Relaxed structures from a DFT study of Pb on Si's site at the 30° Shockley partial in Si (Fd-3m)

They can include metastable forms and reference structures, such as a clean host or a free molecule. Learned potentials proposed many of the starting structures, and made any amorphous part.

The defect in the dipole's cell (PbSi575), relaxed in r2SCAN:
576
Lattice="20.5541 -18.8822 0.9265 19.5229 18.8822 -0.7957 0 0 15.3992" pbc="T T T"
Si 11.992 9.025 -0.322
Si 27.565 9.828 -0.26
Si 16.501 5.885 -0.153
Si 25.383 6.671 -0.17
Si 25.362 9.02 -0.181
Si 14.234 9.802 -0.207
Si 14.259 12.169 -0.189
Si 16.552 3.529 -0.085
Si 23.227 3.53 -0.066
Si 23.173 5.882 -0.121
Si 18.726 6.666 -0.123
Si 18.707 9.022 -0.14
Si 20.93 9.806 -0.134
Si 20.938 12.163 -0.108
Si 23.157 12.949 -0.132
Si 16.499 12.951 -0.121
Si 23.193 15.306 -0.067
Si 21.02 2.739 -0.044
Si 16.558 15.312 -0.048
Si 18.8 16.108 -0.022
Si 12.38 -0.412 0.14
Si 18.914 -0.399 0.083
Si 14.552 0.388 0.068
Si 21.117 0.386 0.064
Si 12.422 -2.779 0.266
Si 25.759 -2.748 0.253
Si 28.067 -6.692 0.4
Si 10.287 -6.033 0.437
Si 10.284 -3.726 0.437
Si 30.282 -3.514 0.431
Si 30.295 -5.886 0.497
Si 8.047 -6.723 0.557
Si 5.877 -2.772 0.671
Si 32.568 -2.955 0.767
Si 5.954 -0.392 0.848
Si 3.79 0.409 0.939
Si 39.549 -0.405 1.066
Si 37.357 0.404 1.119
Pb 32.759 -0.389 1.201
Si 4.064 2.763 1.161
Si 6.333 3.528 1.242
Si 6.376 5.891 1.318
Si 33.117 3.59 1.44
Si 33.134 5.936 1.482
Si 8.626 6.642 1.517
Si 28.699 6.724 1.618
Si 28.686 9.061 1.636
Si 10.874 9.831 1.577
Si 9.187 -0.624 1.716
Si 10.951 2.692 1.679
Si 30.881 2.925 1.682
Si 13.137 5.876 1.678
Si 26.505 5.898 1.744
Si 15.358 9.024 1.733
Si 13.175 3.514 1.761
Si 26.548 3.544 1.798
Si 19.843 5.879 1.811
Si 15.369 6.663 1.756
Si 22.06 6.663 1.803
Si 22.038 9.016 1.788
Si 17.59 9.807 1.781
Si 24.253 9.8 1.753
Si 24.253 12.148 1.775
Si 17.606 12.167 1.807
Si 19.836 12.953 1.826
Si 24.475 0.39 1.946
Si 17.681 2.741 1.863
Si 24.35 2.744 1.859
Si 19.898 3.525 1.87
Si 19.887 15.31 1.896
Si 22.112 16.107 1.881
Si 15.597 -0.401 2.042
Si 22.271 -0.401 1.98
Si 28.757 -0.384 1.97
Si 11.247 0.367 2.037
Si 17.802 0.389 2.005
Si 17.962 -16.108 2.094
Si 20.19 -15.318 2.076
Si 20.241 -12.96 2.15
Si 20.178 -3.536 2.113
Si 15.726 -2.754 2.128
Si 22.396 -2.754 2.119
Si 15.822 -12.157 2.206
Si 22.47 -12.179 2.166
Si 15.821 -9.807 2.231
Si 22.486 -9.819 2.196
Si 18.038 -9.025 2.193
Si 24.718 -9.043 2.243
Si 18.016 -6.672 2.18
Si 24.706 -6.68 2.223
Si 13.571 -5.905 2.243
Si 20.233 -5.89 2.17
Si 13.527 -3.552 2.192
Si 26.901 -3.53 2.221
Si 26.937 -5.895 2.299
Si 9.169 -2.883 2.328
Si 29.127 -2.708 2.297
Si 29.198 -9.859 2.401
Si 11.387 -9.062 2.351
Si 11.375 -6.724 2.373
Si 30.72 0.713 2.383
Si 31.447 -6.67 2.461
Si 6.941 -5.955 2.501
Si 6.961 -3.616 2.545
Si 33.705 -5.933 2.667
Si 33.74 -3.574 2.727
Si 7.258 0.365 2.696
Si 36.002 -2.772 2.806
Si 2.72 -0.406 2.856
Si 0.53 0.399 2.909
Si 36.308 -0.418 3.054
Si 7.479 2.705 3.149
Si 34.19 0.456 3.249
Si 34.214 2.813 3.342
Si 32.028 6.721 3.427
Si 9.749 3.431 3.535
Si 9.753 5.821 3.476
Si 11.994 9.023 3.53
Si 29.779 3.756 3.577
Si 29.779 6.057 3.566
Si 11.989 6.644 3.576
Si 27.58 9.815 3.589
Si 14.319 2.734 3.727
Si 27.65 2.772 3.727
Si 16.496 5.88 3.698
Si 23.183 5.882 3.726
Si 18.722 6.663 3.727
Si 25.392 6.675 3.677
Si 18.707 9.021 3.708
Si 25.368 9.025 3.667
Si 14.235 9.798 3.651
Si 20.931 9.806 3.715
Si 14.259 12.163 3.675
Si 20.945 12.164 3.739
Si 16.495 12.952 3.735
Si 23.167 12.951 3.715
Si 21.027 2.741 3.804
Si 16.545 3.522 3.767
Si 23.234 3.528 3.781
Si 16.543 15.315 3.806
Si 23.216 15.309 3.777
Si 18.787 16.105 3.834
Si 18.956 -0.397 3.92
Si 25.492 -0.401 3.934
Si 14.44 0.385 3.949
Si 21.159 0.388 3.903
Si 27.654 0.399 3.872
Si 21.277 -16.114 3.994
Si 16.898 -15.291 4.05
Si 23.519 -15.321 4.019
Si 19.057 -2.751 4.028
Si 12.227 -0.429 4.046
Si 23.576 -12.962 4.094
Si 16.926 -12.941 4.114
Si 19.144 -12.162 4.085
Si 19.149 -9.808 4.115
Si 21.372 -9.03 4.118
Si 21.35 -6.675 4.104
Si 16.903 -5.891 4.106
Si 23.575 -5.899 4.132
Si 16.849 -3.539 4.053
Si 23.522 -3.543 4.068
Si 12.416 -2.775 4.123
Si 25.741 -2.748 4.108
Si 25.819 -12.188 4.159
Si 12.509 -9.83 4.246
Si 25.844 -9.821 4.182
Si 14.714 -9.026 4.166
Si 14.693 -6.678 4.157
Si 28.092 -6.661 4.25
Si 28.084 -9.042 4.297
Si 10.244 -5.913 4.293
Si 30.33 -5.84 4.345
Si 10.225 -3.553 4.299
Si 30.342 -3.449 4.285
Si 8.045 -6.722 4.408
Si 5.919 -2.791 4.512
Si 32.625 -2.725 4.638
Si 6.136 -0.43 4.634
Si 3.929 0.392 4.741
Si 30.906 0.642 4.783
Si 32.966 -0.389 5.04
Si 39.515 -0.411 4.962
Si 37.329 0.393 5.025
Si 4.086 2.756 5
Si 6.348 3.52 5.075
Si 6.387 5.888 5.158
Si 33.13 3.646 5.276
Si 33.137 5.975 5.337
Si 30.928 2.9 5.404
Si 8.632 6.645 5.361
Si 10.876 9.84 5.425
Si 10.924 2.679 5.544
Si 13.129 5.865 5.532
Si 28.688 6.742 5.526
Si 28.683 9.074 5.516
Si 13.16 3.498 5.615
Si 26.497 5.904 5.603
Si 15.364 6.652 5.608
Si 22.062 6.663 5.649
Si 15.36 9.013 5.583
Si 22.038 9.015 5.635
Si 17.591 9.802 5.629
Si 24.252 9.798 5.602
Si 24.25 12.146 5.629
Si 28.961 -0.354 5.718
Si 17.686 2.741 5.709
Si 24.341 2.746 5.719
Si 19.901 3.526 5.717
Si 26.538 3.55 5.65
Si 19.846 5.88 5.658
Si 17.613 12.162 5.653
Si 19.842 12.95 5.672
Si 19.896 15.308 5.737
Si 22.125 16.107 5.721
Si 15.633 -0.402 5.846
Si 17.828 0.39 5.825
Si 20.188 -15.316 5.935
Si 22.234 -0.403 5.866
Si 24.424 0.392 5.852
Si 17.962 -16.116 5.955
Si 20.239 -12.958 6.003
Si 22.468 -12.172 6.02
Si 22.488 -9.813 6.047
Si 18.04 -9.021 6.045
Si 18.014 -6.67 6.035
Si 20.231 -5.89 6.023
Si 13.534 -3.555 6.041
Si 20.174 -3.537 5.967
Si 15.731 -2.755 5.97
Si 22.389 -2.755 5.974
Si 11.092 0.348 5.987
Si 15.829 -12.145 6.053
Si 15.824 -9.799 6.082
Si 24.722 -9.034 6.094
Si 24.715 -6.67 6.071
Si 13.576 -5.907 6.086
Si 26.949 -5.879 6.145
Si 26.915 -3.511 6.066
Si 29.151 -2.689 6.135
Si 29.203 -9.854 6.248
Si 11.387 -9.063 6.176
Si 11.379 -6.727 6.173
Si 31.446 -6.658 6.311
Si 9.144 -2.872 6.305
Si 6.935 -5.957 6.356
Si 6.944 -3.621 6.424
Si 33.692 -5.899 6.508
Si 33.73 -3.528 6.582
Si 7.096 0.395 6.648
Si 35.993 -2.763 6.666
Si 2.793 -0.407 6.656
Si 0.605 0.398 6.721
Si 36.151 -0.397 6.922
Si 9.145 -0.621 6.96
Si 33.937 0.426 7.037
Si 7.451 2.724 7.019
Si 34.16 2.789 7.17
Si 9.747 5.829 7.329
Si 32.025 6.734 7.282
Si 9.735 3.441 7.391
Si 29.844 3.567 7.403
Si 29.826 5.924 7.402
Si 11.986 6.647 7.425
Si 11.994 9.026 7.376
Si 27.563 9.835 7.444
Si 16.504 5.879 7.546
Si 25.381 6.673 7.532
Si 25.361 9.022 7.52
Si 14.235 9.805 7.49
Si 14.26 12.174 7.506
Si 14.333 2.733 7.573
Si 27.658 2.771 7.569
Si 16.553 3.525 7.614
Si 23.225 3.531 7.636
Si 23.172 5.884 7.579
Si 18.727 6.664 7.576
Si 18.709 9.021 7.558
Si 20.932 9.805 7.565
Si 20.941 12.161 7.591
Si 23.16 12.948 7.567
Si 16.502 12.951 7.576
Si 16.561 15.311 7.645
Si 23.196 15.304 7.631
Si 25.626 -0.395 7.744
Si 27.835 0.423 7.654
Si 21.018 2.74 7.658
Si 18.804 16.105 7.675
Si 21.296 -16.115 7.837
Si 12.382 -0.411 7.839
Si 18.91 -0.399 7.786
Si 14.553 0.387 7.767
Si 21.112 0.386 7.77
Si 16.865 -15.316 7.898
Si 23.535 -15.322 7.86
Si 23.584 -12.963 7.938
Si 19.133 -12.172 7.936
Si 16.84 -3.537 7.905
Si 23.531 -3.536 7.915
Si 19.048 -2.751 7.881
Si 16.91 -12.958 7.964
Si 25.826 -12.193 8.004
Si 19.146 -9.815 7.964
Si 25.847 -9.824 8.029
Si 14.707 -9.028 8.018
Si 21.371 -9.032 7.969
Si 14.682 -6.679 8.01
Si 21.355 -6.674 7.953
Si 16.893 -5.89 7.958
Si 23.581 -5.894 7.98
Si 12.423 -2.778 7.966
Si 25.756 -2.746 7.955
Si 12.491 -9.806 8.101
Si 28.085 -9.041 8.145
Si 28.089 -6.66 8.1
Si 10.287 -6.032 8.136
Si 10.284 -3.724 8.136
Si 30.329 -3.444 8.139
Si 30.324 -5.836 8.198
Si 8.046 -6.718 8.259
Si 5.88 -2.772 8.369
Si 32.601 -2.716 8.51
Si 5.963 -0.392 8.546
Si 3.803 0.41 8.636
Si 39.56 -0.409 8.756
Si 37.369 0.396 8.804
Si 4.07 2.765 8.859
Si 6.337 3.53 8.941
Si 32.814 -0.371 8.958
Si 6.379 5.894 9.016
Si 33.116 3.618 9.135
Si 33.133 5.956 9.182
Si 8.628 6.646 9.215
Si 28.696 6.728 9.322
Si 28.685 9.065 9.339
Si 10.877 9.837 9.273
Si 9.189 -0.624 9.416
Si 10.951 2.692 9.378
Si 30.908 2.883 9.364
Si 13.138 5.875 9.376
Si 26.503 5.9 9.445
Si 15.362 9.017 9.424
Si 13.175 3.513 9.46
Si 26.547 3.546 9.5
Si 19.843 5.88 9.512
Si 15.371 6.658 9.452
Si 22.059 6.664 9.504
Si 22.037 9.017 9.489
Si 17.591 9.805 9.478
Si 24.252 9.801 9.454
Si 24.253 12.149 9.476
Si 17.609 12.165 9.503
Si 19.839 12.95 9.524
Si 17.681 2.741 9.564
Si 24.35 2.745 9.56
Si 19.897 3.526 9.571
Si 19.89 15.307 9.592
Si 22.116 16.106 9.579
Si 15.596 -0.401 9.743
Si 22.271 -0.401 9.683
Si 28.83 -0.375 9.655
Si 11.249 0.367 9.736
Si 17.8 0.389 9.707
Si 24.475 0.391 9.651
Si 17.969 -16.117 9.791
Si 20.194 -15.319 9.774
Si 20.242 -12.962 9.848
Si 20.177 -3.536 9.814
Si 15.725 -2.754 9.829
Si 22.394 -2.754 9.819
Si 15.823 -12.154 9.904
Si 22.471 -12.178 9.865
Si 15.822 -9.805 9.93
Si 22.487 -9.819 9.895
Si 18.038 -9.024 9.892
Si 24.72 -9.04 9.942
Si 18.016 -6.672 9.879
Si 24.709 -6.678 9.921
Si 13.57 -5.902 9.944
Si 20.233 -5.89 9.869
Si 13.527 -3.551 9.893
Si 26.903 -3.527 9.919
Si 26.94 -5.891 9.998
Si 9.17 -2.883 10.028
Si 29.127 -2.704 9.996
Si 30.892 0.619 9.961
Si 29.202 -9.853 10.098
Si 11.384 -9.054 10.053
Si 11.373 -6.718 10.073
Si 31.452 -6.663 10.155
Si 6.941 -5.952 10.203
Si 6.961 -3.615 10.247
Si 33.702 -5.912 10.347
Si 33.749 -3.546 10.413
Si 7.261 0.365 10.397
Si 36.016 -2.775 10.503
Si 2.732 -0.408 10.549
Si 0.547 0.399 10.594
Si 36.3 -0.419 10.72
Si 34.136 0.39 10.772
Si 7.48 2.705 10.849
Si 34.202 2.769 11.003
Si 32.025 6.729 11.123
Si 9.749 3.431 11.234
Si 9.754 5.821 11.174
Si 11.994 9.021 11.225
Si 29.795 3.72 11.259
Si 29.787 6.03 11.253
Si 11.989 6.642 11.274
Si 14.236 9.792 11.335
Si 27.579 9.817 11.291
Si 14.262 12.154 11.348
Si 14.318 2.735 11.427
Si 27.656 2.769 11.425
Si 16.496 5.88 11.398
Si 23.182 5.883 11.427
Si 18.721 6.664 11.427
Si 25.392 6.676 11.378
Si 18.706 9.021 11.408
Si 25.367 9.026 11.368
Si 20.93 9.807 11.415
Si 20.944 12.165 11.44
Si 16.497 12.948 11.43
Si 23.166 12.951 11.416
Si 21.027 2.741 11.505
Si 16.544 3.523 11.467
Si 23.234 3.529 11.482
Si 16.549 15.309 11.504
Si 23.215 15.309 11.477
Si 18.791 16.103 11.53
Si 18.955 -0.397 11.621
Si 25.527 -0.399 11.622
Si 14.439 0.385 11.65
Si 21.158 0.388 11.603
Si 27.702 0.4 11.556
Si 21.283 -16.115 11.69
Si 16.888 -15.313 11.74
Si 23.523 -15.321 11.717
Si 19.057 -2.75 11.728
Si 12.226 -0.429 11.747
Si 16.919 -12.956 11.81
Si 23.578 -12.962 11.793
Si 19.139 -12.171 11.782
Si 19.146 -9.814 11.813
Si 21.369 -9.033 11.817
Si 21.35 -6.677 11.803
Si 16.903 -5.891 11.805
Si 23.575 -5.899 11.83
Si 16.849 -3.539 11.753
Si 23.524 -3.543 11.766
Si 12.415 -2.774 11.824
Si 25.743 -2.748 11.806
Si 25.819 -12.189 11.858
Si 12.507 -9.824 11.945
Si 25.844 -9.822 11.88
Si 14.713 -9.025 11.865
Si 14.693 -6.677 11.856
Si 28.092 -6.663 11.948
Si 28.084 -9.043 11.996
Si 10.243 -5.911 11.996
Si 30.331 -5.847 12.042
Si 10.225 -3.551 12.001
Si 30.346 -3.457 11.978
Si 8.044 -6.721 12.11
Si 5.918 -2.79 12.213
Si 32.636 -2.742 12.333
Si 6.134 -0.429 12.335
Si 3.927 0.391 12.442
Si 30.946 0.613 12.42
Si 33.009 -0.404 12.648
Si 39.526 -0.411 12.634
Si 37.345 0.395 12.689
Si 4.084 2.754 12.7
Si 6.347 3.517 12.774
Si 33.134 3.634 12.944
Si 6.385 5.884 12.857
Si 33.137 5.966 13.021
Si 30.94 2.865 13.087
Si 8.631 6.64 13.06
Si 10.874 9.83 13.122
Si 10.923 2.679 13.244
Si 13.127 5.866 13.231
Si 28.695 6.728 13.214
Si 28.686 9.064 13.21
Si 13.159 3.499 13.315
Si 26.541 3.548 13.346
Si 26.5 5.901 13.3
Si 15.362 6.655 13.306
Si 22.062 6.663 13.35
Si 15.357 9.018 13.279
Si 22.036 9.016 13.336
Si 17.589 9.803 13.329
Si 24.251 9.798 13.303
Si 24.248 12.146 13.33
Si 29 -0.363 13.406
Si 17.685 2.743 13.409
Si 24.344 2.745 13.416
Si 19.901 3.527 13.417
Si 19.845 5.881 13.358
Si 17.61 12.163 13.353
Si 19.84 12.952 13.372
Si 19.894 15.31 13.438
Si 22.122 16.107 13.421
Si 15.632 -0.401 13.547
Si 17.828 0.391 13.526
Si 24.44 0.391 13.539
Si 17.963 -16.115 13.647
Si 20.189 -15.316 13.629
Si 22.245 -0.403 13.559
Si 20.238 -12.959 13.701
Si 22.467 -12.174 13.717
Si 15.828 -12.149 13.748
Si 22.486 -9.815 13.745
Si 18.04 -9.023 13.743
Si 18.014 -6.671 13.733
Si 20.231 -5.891 13.722
Si 13.534 -3.556 13.741
Si 20.176 -3.537 13.666
Si 15.731 -2.755 13.67
Si 22.391 -2.755 13.672
Si 11.09 0.348 13.687
Si 15.824 -9.802 13.779
Si 24.72 -9.037 13.793
Si 24.712 -6.674 13.769
Si 13.576 -5.907 13.786
Si 26.946 -5.887 13.843
Si 26.913 -3.517 13.762
Si 29.15 -2.704 13.826
Si 29.199 -9.861 13.947
Si 11.388 -9.065 13.878
Si 11.379 -6.729 13.874
Si 31.443 -6.672 14.007
Si 9.143 -2.872 14.006
Si 6.934 -5.957 14.057
Si 6.942 -3.62 14.125
Si 33.702 -5.943 14.187
Si 33.748 -3.59 14.247
Si 7.092 0.394 14.35
Si 35.997 -2.773 14.364
Si 2.78 -0.405 14.355
Si 0.587 0.397 14.417
Si 34.076 0.486 14.536
Si 36.22 -0.408 14.591
Si 9.142 -0.621 14.661
Si 7.449 2.723 14.72
Si 34.179 2.82 14.843
Si 9.746 5.827 15.029
Si 32.031 6.717 14.977
Si 9.733 3.439 15.091
Si 29.845 3.555 15.088
Si 29.829 5.914 15.093
Si 11.985 6.646 15.126
Si 27.842 0.421 15.337
Si 14.332 2.735 15.273
Si 27.657 2.768 15.265
Si 25.632 -0.397 15.434
Si 21.289 -16.116 15.536
Si 16.879 -15.297 15.591
Si 23.528 -15.327 15.559
Si 23.578 -12.969 15.637
Si 19.139 -12.165 15.635
Si 16.841 -3.537 15.605
Si 23.533 -3.536 15.614
Si 19.049 -2.752 15.579
Si 16.918 -12.944 15.661
Si 25.82 -12.203 15.703
Si 19.149 -9.81 15.663
Si 25.836 -9.837 15.728
Si 14.708 -9.032 15.716
Si 21.373 -9.029 15.668
Si 14.683 -6.682 15.709
Si 21.356 -6.673 15.652
Si 16.893 -5.891 15.657
Si 23.582 -5.894 15.679
Si 12.494 -9.818 15.799
Si 28.072 -9.064 15.845
